Relaxed point defects in GeMn3Co4 (Im-3m)

Each is one defect in a periodic cell, named by the atoms that it adds and removes. Nearby atoms may have rearranged, and its site needn't be the most stable one. Unless it was free, the lattice is the bulk crystal's, which may come from another functional.

One Co vacancy (Co31Ge8Mn24, net moment 103.3 μB), relaxed in r2SCAN:
63
Lattice="5.6893 5.6893 -5.6893 5.6893 5.6893 5.6893 5.6893 -5.6893 5.6893" pbc="T T T"
Co 4.274 4.274 -4.275
Mn 5.721 5.721 -2.89
Ge 2.849 2.849 -2.845
Mn 5.683 2.845 -2.84
Co 4.257 1.422 -1.412
Co 7.11 1.424 -1.422
Co 4.267 4.267 -1.422
Co 7.112 4.277 -1.432
Co 7.117 7.117 -1.385
Ge 0.045 0.045 0.045
Mn 2.799 0.032 0.032
Mn 2.813 2.813 0.046
Mn 8.534 2.85 -0.006
Mn 5.689 2.851 -0.005
Ge 5.685 5.685 0
Mn 8.54 5.684 -0.001
Mn 8.539 8.539 0.005
Co 4.257 -1.412 1.422
Co 7.11 -1.422 1.424
Co 4.304 1.427 1.427
Co 7.112 1.422 1.422
Co 9.919 1.417 1.417
Co 4.26 4.26 1.43
Co 7.113 4.267 1.42
Co 9.966 4.257 1.422
Co 7.112 7.112 1.422
Co 9.956 7.11 1.424
Ge 2.849 -2.845 2.849
Mn 5.683 -2.84 2.845
Mn 2.813 0.046 2.813
Mn 8.534 -0.006 2.85
Ge 2.8 2.8 2.8
Mn 5.694 2.85 2.85
Ge 8.534 2.849 2.849
Mn 11.424 2.813 2.813
Mn 5.684 5.684 2.84
Mn 8.539 5.683 2.845
Mn 5.689 -0.005 2.851
Mn 11.373 5.689 2.851
Co 7.107 7.107 4.23
Co 4.274 -4.275 4.274
Co 4.267 -1.422 4.267
Co 7.112 -1.432 4.277
Co 4.26 1.43 4.26
Co 7.113 1.42 4.267
Co 9.966 1.422 4.257
Co 4.267 4.267 4.267
Co 7.103 4.274 4.274
Co 9.956 4.267 4.267
Co 12.809 4.26 4.26
Mn 5.721 -2.89 5.721
Ge 5.685 0 5.685
Mn 8.54 -0.001 5.684
Mn 5.684 2.84 5.684
Mn 8.539 2.845 5.683
Mn 11.373 2.851 5.689
Ge 11.379 5.685 5.685
Mn 14.218 5.684 5.684
Co 7.117 -1.385 7.117
Co 7.112 1.422 7.112
Co 9.956 1.424 7.11
Co 7.107 4.23 7.107
Mn 8.539 0.005 8.539
